Relaxed structures from a DFT study of these cases:
- a 2-atom Cu cluster on monolayer h-BN
- a single Cu adatom on monolayer h-BN
- a 3-atom Cu cluster on monolayer h-BN
- a 4-atom Cu cluster on monolayer h-BN
- a 5-atom Cu cluster on monolayer h-BN
- a 6-atom Cu cluster on monolayer h-BN

They can include metastable forms and reference structures, such as a clean host or a free molecule. Learned potentials proposed many of the starting structures, and made any amorphous part.

A slab (B25Cu6N25), relaxed in PBEsol:
56
Lattice="12.5185 0 0 6.2592 10.8413 0 0 0 18.5311" pbc="T T F"
B 5.003 0.002 1.902
N 3.754 0.724 1.911
N 6.258 0.726 1.888
B 6.258 2.172 1.938
N 5.007 2.894 1.935
B 10.011 8.672 1.936
N 8.76 9.395 1.933
N 11.263 9.395 1.887
B 0.002 0 2.026
B 2.503 0 1.957
B 7.509 0.022 2.013
B 10.018 0.003 2.047
N 1.252 0.723 1.997
N 8.766 0.726 2.013
N 11.267 0.723 2.036
B 1.253 2.168 2.011
B 3.755 2.169 1.958
B 8.764 2.174 1.998
B 11.268 2.169 2.025
N 2.504 2.891 1.997
N 7.511 2.892 1.974
N 10.016 2.892 2.01
N 12.519 2.891 2.023
B 2.505 4.335 2.026
B 5.008 4.337 1.996
B 7.511 4.337 1.997
B 10.014 4.337 2.007
B 12.518 4.335 2.025
N 3.756 5.059 2.033
N 6.26 5.059 2.011
N 8.763 5.059 2.002
N 11.266 5.058 2.01
N 13.771 5.059 2.036
B 6.261 6.504 2.031
B 8.763 6.504 1.996
B 11.263 6.501 1.997
B 13.77 6.501 2.047
N 7.511 7.227 2.01
N 10.014 7.227 1.972
N 12.517 7.223 2.013
B 7.511 8.672 1.994
B 12.499 8.664 2.013
N 6.26 9.396 2.032
B 3.759 6.501 2.06
N 5.008 7.227 2.058
N 15.024 7.225 2.074
B 5.012 8.672 2.06
B 15.039 8.664 2.09
N 13.771 9.395 2.093
N 16.277 9.396 2.074
Cu 13.298 9.665 4.089
Cu 3.845 0.653 5.15
Cu 5.013 2.626 5.129
Cu 8.994 9.489 5.124
Cu 6.205 0.645 5.266
Cu 11.306 9.463 5.267

A slab (B25Cu6N25), relaxed in rev-vdW-DF2:
56
Lattice="12.5465 0 0 6.2732 10.8656 0 0 0 18.5725" pbc="T T F"
B 2.509 0 1.944
B 5.016 0.002 1.888
N 3.763 0.725 1.898
N 6.273 0.727 1.883
B 3.764 2.174 1.945
B 6.273 2.177 1.931
N 5.019 2.9 1.928
B 10.034 8.691 1.929
N 8.781 9.416 1.927
N 11.29 9.416 1.882
B 0.002 0 2.03
B 7.526 0.019 2.004
N 1.255 0.724 1.993
N 8.784 0.727 2.016
N 11.292 0.724 2.048
B 1.256 2.172 2.012
B 8.783 2.178 2.008
B 11.293 2.174 2.04
N 2.51 2.897 1.993
N 7.528 2.898 1.98
N 10.038 2.898 2.029
N 12.547 2.897 2.037
B 2.51 4.344 2.03
B 5.019 4.346 1.999
B 7.528 4.346 2.01
B 10.037 4.347 2.027
B 12.546 4.345 2.04
N 3.765 5.07 2.039
N 6.274 5.071 2.023
N 8.782 5.071 2.021
N 11.291 5.07 2.028
N 13.802 5.07 2.047
B 6.275 6.518 2.044
B 8.783 6.519 2.009
B 11.288 6.517 2.007
N 7.528 7.243 2.022
N 10.037 7.244 1.979
N 12.545 7.241 2.015
B 7.528 8.692 1.998
B 12.529 8.685 2.003
N 6.274 9.417 2.038
B 10.04 0.003 2.054
B 3.767 6.516 2.069
B 13.8 6.516 2.053
N 5.019 7.243 2.07
N 15.056 7.242 2.08
B 5.023 8.692 2.069
B 15.069 8.685 2.091
N 13.8 9.417 2.098
N 16.312 9.417 2.08
Cu 13.345 9.677 4.191
Cu 3.788 0.69 5.229
Cu 4.976 2.692 5.231
Cu 8.937 9.517 5.221
Cu 6.191 0.681 5.309
Cu 11.286 9.488 5.308

A slab (B25Cu6N25), relaxed in PBEsol:
56
Lattice="12.5185 0 0 6.2592 10.8413 0 0 0 18.5311" pbc="T T F"
B 2.504 0 1.988
B 5.006 0 2.002
N 1.253 0.722 1.99
N 3.756 0.723 1.988
N 6.258 0.723 2.016
N 8.761 0.716 2.042
N 11.268 0.719 2.026
B 1.256 2.167 1.996
B 3.756 2.168 1.978
B 6.255 2.169 1.999
N 2.505 2.891 1.974
N 5.006 2.891 1.971
N 7.506 2.893 2.014
N 12.524 2.892 2.022
B 2.505 4.336 1.975
B 5.007 4.337 1.966
B 7.507 4.339 1.999
B 12.522 4.338 2.017
N 3.756 5.059 1.963
N 6.258 5.06 1.964
N 8.759 5.064 2.008
N 11.271 5.064 2.025
N 13.771 5.059 1.985
B 3.756 6.504 1.967
B 6.258 6.505 1.964
B 8.76 6.509 1.99
B 11.269 6.509 2.003
B 13.771 6.505 1.983
N 5.007 7.228 1.962
N 7.51 7.229 1.966
N 10.015 7.228 2.006
N 12.52 7.228 1.987
N 15.023 7.227 1.975
B 5.008 8.672 1.976
B 7.511 8.674 1.974
B 10.014 8.674 1.997
B 12.518 8.673 1.993
B 15.022 8.672 1.988
N 6.26 9.395 1.973
N 8.763 9.396 1.985
N 11.266 9.396 1.999
N 13.77 9.394 1.994
N 16.274 9.395 1.992
B 6.262 10.839 1.995
B 13.766 10.837 2.014
B 16.276 10.837 2.027
B 8.741 2.159 2.133
B 11.288 2.157 2.112
B 10.014 4.362 2.114
N 10.017 2.892 2.195
Cu 9.975 2.935 4.192
Cu 8.361 1.363 5.058
Cu 9.874 5.046 5.336
Cu 10.648 1.277 5.777
Cu 11.534 3.424 5.921
Cu 9.153 3.103 6.342

A slab (B25Cu6N25), relaxed in rev-vdW-DF2:
56
Lattice="12.5465 0 0 6.2732 10.8656 0 0 0 18.5725" pbc="T T F"
B 2.509 0 2.004
B 5.017 0 2.005
N 1.255 0.724 1.994
N 3.764 0.724 2.001
N 6.272 0.724 2.001
N 8.781 0.721 2.007
N 11.293 0.721 1.998
B 1.258 2.172 1.984
B 3.764 2.173 1.993
B 6.269 2.172 2.005
N 2.51 2.897 1.981
N 5.018 2.897 1.994
N 7.525 2.898 2.02
N 12.55 2.898 1.98
B 2.51 4.346 1.986
B 5.018 4.346 1.999
B 7.525 4.348 2.016
B 12.55 4.347 1.988
N 3.764 5.071 1.993
N 6.273 5.071 2.003
N 8.78 5.073 2.013
N 11.294 5.074 1.995
N 13.802 5.071 1.981
B 3.764 6.519 1.998
B 6.273 6.52 2.005
B 8.781 6.523 2.01
B 11.293 6.522 1.998
B 13.802 6.52 1.989
N 5.018 7.244 2.001
N 7.527 7.244 2.005
N 10.037 7.243 2.018
N 12.547 7.244 1.991
N 15.056 7.244 1.994
B 5.019 8.692 2
B 7.528 8.693 2.006
B 10.037 8.693 2.014
B 12.546 8.692 1.998
B 15.056 8.692 1.996
N 6.274 9.416 1.997
N 8.783 9.417 2.01
N 11.291 9.417 2.006
N 13.8 9.416 1.993
N 16.31 9.417 1.996
B 6.276 10.863 1.995
B 13.797 10.863 1.997
B 16.312 10.863 2.004
B 8.764 2.163 2.091
B 11.313 2.163 2.071
B 10.038 4.369 2.082
N 10.039 2.898 2.18
Cu 10.055 2.919 4.234
Cu 8.845 1.115 5.361
Cu 9.95 5.028 5.465
Cu 11.265 1.313 5.614
Cu 11.903 3.577 5.677
Cu 9.657 2.966 6.521
